Relaxed structures from a DFT study of a free-standing 0.49 nm thick (110) film of Co (Fm-3m); 4 atomic layers

They can include metastable forms, forms that only their symmetry keeps from distorting, and reference structures, such as a clean host or a free molecule. Many lattices were held, and may come from another functional.

A film (4 Co atoms, net moment 6.8 μB), relaxed in PBEsol:
4
Lattice="2.4482 0 0 0 3.4623 0 0 0 18.7" pbc="T T F"
Co 1.224 1.731 7.644
Co 0 0 8.687
Co 1.224 1.731 10.013
Co 0 0 11.056
